Relaxed structures: P6/mmm Li3N(10-10) on I41/a BaMoO4(112)

4 cells of Li3N(10-10) on 1 of BaMoO4(112), with [1-210] along [11-1]; the film is strained by +3.1% and +2.5% in the plane and −0.6% along its normal. The learned potential PET-MAD placed the film on the substrate, for up to three pairs of terminations. DFT then relaxed up to 6 Å on each side of the interface, with the rest of the substrate held and the rest of the film rigid, and the same atoms of each slab alone.

The interface (12 Ba, 96 Li, 12 Mo, 32 N and 48 O atoms), relaxed in r2SCAN+rVV10:
200
Lattice="7.4475 0 0 0 7.9029 0 0 0 57.6" pbc="T T F"
O 0.927 6.342 6.589
O 4.93 6.531 7.343
O 2.854 0.6 7.59
O 5.518 1.476 7.931
Mo 4.418 0.076 8.187
O 7.12 4.361 8.22
Mo 0.703 5.841 8.201
Ba 0.673 1.795 8.335
Ba 4.528 4.042 8.263
O 2.287 5.344 8.875
O 0.069 7.24 9.134
O 2.899 2.488 9.866
O 4.336 7.571 9.926
O 7.102 2.512 10.698
O 4.956 4.411 10.892
O 0.151 5.314 11.425
Ba 2.791 5.955 11.536
Mo 2.801 1.998 11.566
Mo 6.517 3.929 11.588
Ba 6.5 7.86 11.582
O 1.723 0.594 11.671
O 4.373 1.547 12.251
O 2.171 3.383 12.475
O 4.976 6.356 13.214
O 6.414 3.522 13.304
O 1.772 6.495 14.044
O 7.017 0.429 14.268
O 2.227 1.408 14.771
Mo 1.158 0 14.934
Ba 4.882 1.976 14.934
Ba 1.158 3.951 14.934
Mo 4.882 5.927 14.934
O 3.813 4.52 15.097
O 6.47 5.498 15.601
O 4.268 7.335 15.824
O 7.073 2.405 16.564
O 1.063 7.474 16.654
O 3.868 2.544 17.393
O 1.666 4.38 17.617
O 4.323 5.359 18.12
Ba 3.254 0 18.283
Mo 6.978 1.976 18.283
Mo 3.254 3.951 18.283
Ba 6.978 5.927 18.283
O 5.909 0.568 18.447
O 1.119 1.547 18.95
O 6.364 3.383 19.174
O 1.722 6.356 19.913
O 3.16 3.522 20.003
O 5.965 6.495 20.743
O 3.767 0.431 20.993
O 6.411 1.403 21.475
Ba 1.624 1.999 21.613
Ba 5.309 3.949 21.598
Mo 1.656 5.972 21.652
Mo 5.354 7.894 21.655
O 0.583 4.576 21.923
O 3.238 5.55 22.295
O 1.068 7.393 22.54
O 3.711 2.435 23.325
O 5.288 7.493 23.376
O 0.643 2.559 24.042
O 5.895 4.642 24.09
Mo 7.43 4.051 24.749
O 1.138 5.435 24.92
Ba 0.106 0.11 24.97
Mo 3.8 2.051 25.053
Ba 3.814 5.985 25.219
O 2.736 0.641 25.39
O 5.516 1.73 25.355
O 3.135 3.461 25.908
O 7.103 3.761 26.453
Li 1.365 5.016 26.866
Li 6.006 1.952 27.212
Li 2.267 1.528 27.277
Li 6.207 5.249 27.427
Li 4.011 3.662 27.9
N 4.338 5.688 28.008
Li 4.293 7.655 28.163
N 0.468 1.516 28.301
N 4.173 1.697 28.27
Li 0.353 3.488 28.349
N 0.456 5.593 28.407
Li 0.454 7.513 28.367
Li 2.42 5.764 28.944
Li 6.049 1.501 29.306
Li 2.36 1.629 29.357
Li 6.139 5.813 29.427
Li 0.471 1.592 30.335
Li 4.224 1.798 30.3
Li 0.653 5.53 30.331
Li 4.179 5.505 30.259
Li 2.361 3.642 31.35
Li 6.103 3.646 31.339
N 2.413 5.61 31.339
Li 2.407 7.589 31.336
N 2.355 1.675 31.373
N 6.081 1.663 31.364
N 6.084 5.623 31.388
Li 6.055 7.596 31.429
Li 0.505 1.677 32.41
Li 4.228 1.677 32.41
Li 0.505 5.629 32.41
Li 4.228 5.629 32.41
Li 2.366 1.677 33.413
Li 6.09 1.677 33.413
Li 2.366 5.629 33.413
Li 6.09 5.629 33.413
N 0.505 1.677 34.465
N 4.228 1.677 34.465
Li 0.504 3.654 34.465
Li 4.228 3.654 34.465
N 0.505 5.629 34.465
N 4.228 5.629 34.465
Li 0.504 7.605 34.465
Li 4.228 7.605 34.465
Li 2.366 1.677 35.517
Li 6.09 1.677 35.517
Li 2.366 5.629 35.517
Li 6.09 5.629 35.517
Li 0.505 1.677 36.519
Li 4.228 1.677 36.519
Li 0.505 5.629 36.519
Li 4.228 5.629 36.519
N 2.367 1.677 37.572
N 6.09 1.677 37.572
Li 2.366 3.654 37.572
Li 6.09 3.654 37.572
N 2.367 5.629 37.572
N 6.09 5.629 37.572
Li 2.366 7.605 37.572
Li 6.09 7.605 37.572
Li 0.505 1.677 38.624
Li 4.228 1.677 38.624
Li 0.505 5.629 38.624
Li 4.228 5.629 38.624
Li 2.366 1.677 39.626
Li 6.09 1.677 39.626
Li 2.366 5.629 39.626
Li 6.09 5.629 39.626
N 0.505 1.677 40.678
N 4.228 1.677 40.678
Li 0.504 3.654 40.679
Li 4.228 3.654 40.679
N 0.505 5.629 40.678
N 4.228 5.629 40.678
Li 0.504 7.605 40.679
Li 4.228 7.605 40.679
Li 2.366 1.677 41.731
Li 6.09 1.677 41.731
Li 2.366 5.629 41.731
Li 6.09 5.629 41.731
Li 0.505 1.677 42.733
Li 4.228 1.677 42.733
Li 0.505 5.629 42.733
Li 4.228 5.629 42.733
N 2.367 1.677 43.785
N 6.09 1.677 43.785
Li 2.366 3.654 43.785
Li 6.09 3.654 43.785
N 2.367 5.629 43.785
N 6.09 5.629 43.785
Li 2.366 7.605 43.785
Li 6.09 7.605 43.785
Li 0.505 1.677 44.837
Li 4.228 1.677 44.837
Li 0.505 5.629 44.837
Li 4.228 5.629 44.837
Li 2.366 1.677 45.84
Li 6.09 1.677 45.84
Li 2.366 5.629 45.84
Li 6.09 5.629 45.84
N 0.504 1.679 46.875
N 4.228 1.679 46.875
Li 0.504 3.655 46.872
Li 4.228 3.655 46.872
N 0.504 5.63 46.875
N 4.228 5.63 46.875
Li 0.504 7.606 46.872
Li 4.228 7.606 46.872
Li 2.356 1.678 47.926
Li 6.08 1.678 47.926
Li 2.356 5.63 47.926
Li 6.08 5.63 47.926
Li 0.496 1.674 48.903
Li 4.22 1.674 48.903
Li 0.496 5.625 48.903
Li 4.22 5.625 48.903
N 2.365 1.675 49.965
N 6.089 1.675 49.965
Li 2.368 3.652 50.024
Li 6.092 3.652 50.024
N 2.365 5.626 49.965
N 6.089 5.626 49.965
Li 2.368 7.603 50.024
Li 6.092 7.603 50.024
Li 0.506 1.673 51.002
Li 4.23 1.673 51.002
Li 0.506 5.624 51.002
Li 4.23 5.624 51.002

The strained slab of P6/mmm Li3N(10-10) alone (96 Li and 32 N atoms), relaxed in r2SCAN+rVV10:
128
Lattice="7.4475 0 0 0 7.9029 0 0 0 38.4" pbc="T T F"
Li 2.349 1.673 7.322
Li 6.073 1.673 7.322
Li 2.349 5.624 7.322
Li 6.073 5.624 7.322
Li 0.488 3.65 8.3
Li 4.212 3.65 8.3
Li 0.488 7.602 8.3
Li 4.212 7.602 8.3
N 0.487 1.675 8.361
N 4.211 1.675 8.361
N 0.487 5.626 8.361
N 4.211 5.626 8.361
Li 2.345 1.675 9.421
Li 6.068 1.675 9.421
Li 2.345 5.626 9.421
Li 6.068 5.626 9.421
Li 0.482 1.675 10.401
Li 4.206 1.675 10.401
Li 0.482 5.626 10.401
Li 4.206 5.626 10.401
N 2.346 1.676 11.45
N 6.069 1.676 11.45
Li 2.345 3.651 11.453
Li 6.069 3.651 11.453
N 2.346 5.628 11.45
N 6.069 5.628 11.45
Li 2.345 7.603 11.453
Li 6.069 7.603 11.453
Li 0.479 1.675 12.486
Li 4.203 1.675 12.486
Li 0.479 5.626 12.486
Li 4.203 5.626 12.486
Li 2.341 1.675 13.488
Li 6.065 1.675 13.488
Li 2.341 5.626 13.488
Li 6.065 5.626 13.488
N 0.479 1.675 14.54
N 4.203 1.675 14.54
Li 0.479 3.651 14.54
Li 4.202 3.651 14.54
N 0.479 5.626 14.54
N 4.203 5.626 14.54
Li 0.479 7.602 14.54
Li 4.202 7.602 14.54
Li 2.341 1.675 15.592
Li 6.064 1.675 15.592
Li 2.341 5.626 15.592
Li 6.064 5.626 15.592
Li 0.479 1.675 16.595
Li 4.203 1.675 16.595
Li 0.479 5.626 16.595
Li 4.203 5.626 16.595
N 2.341 1.675 17.647
N 6.065 1.675 17.647
Li 2.341 3.651 17.647
Li 6.064 3.651 17.647
N 2.341 5.626 17.647
N 6.065 5.626 17.647
Li 2.341 7.602 17.647
Li 6.064 7.602 17.647
Li 0.479 1.675 18.699
Li 4.203 1.675 18.699
Li 0.479 5.626 18.699
Li 4.203 5.626 18.699
Li 2.341 1.675 19.702
Li 6.065 1.675 19.702
Li 2.341 5.626 19.702
Li 6.065 5.626 19.702
N 0.479 1.675 20.754
N 4.203 1.675 20.754
Li 0.479 3.651 20.754
Li 4.202 3.651 20.754
N 0.479 5.626 20.754
N 4.203 5.626 20.754
Li 0.479 7.602 20.754
Li 4.202 7.602 20.754
Li 2.341 1.675 21.806
Li 6.064 1.675 21.806
Li 2.341 5.626 21.806
Li 6.064 5.626 21.806
Li 0.479 1.675 22.809
Li 4.203 1.675 22.809
Li 0.479 5.626 22.809
Li 4.203 5.626 22.809
N 2.341 1.675 23.861
N 6.065 1.675 23.861
Li 2.341 3.651 23.861
Li 6.064 3.651 23.861
N 2.341 5.626 23.861
N 6.065 5.626 23.861
Li 2.341 7.602 23.861
Li 6.064 7.602 23.861
Li 0.479 1.675 24.913
Li 4.203 1.675 24.913
Li 0.479 5.626 24.913
Li 4.203 5.626 24.913
Li 2.341 1.675 25.915
Li 6.065 1.675 25.915
Li 2.341 5.626 25.915
Li 6.065 5.626 25.915
Li 0.479 3.652 26.948
Li 4.202 3.652 26.948
Li 0.479 7.603 26.948
Li 4.202 7.603 26.948
N 0.479 1.676 26.951
N 4.202 1.676 26.951
N 0.479 5.628 26.951
N 4.202 5.628 26.951
Li 2.33 1.676 28.002
Li 6.054 1.676 28.002
Li 2.33 5.627 28.002
Li 6.054 5.627 28.002
Li 0.471 1.671 28.978
Li 4.194 1.671 28.978
Li 0.471 5.623 28.978
Li 4.194 5.623 28.978
N 2.34 1.672 30.04
N 6.064 1.672 30.04
N 2.34 5.624 30.04
N 6.064 5.624 30.04
Li 2.343 3.649 30.1
Li 6.067 3.649 30.1
Li 2.343 7.6 30.1
Li 6.067 7.6 30.1
Li 0.48 1.67 31.078
Li 4.204 1.67 31.078
Li 0.48 5.622 31.078
Li 4.204 5.622 31.078
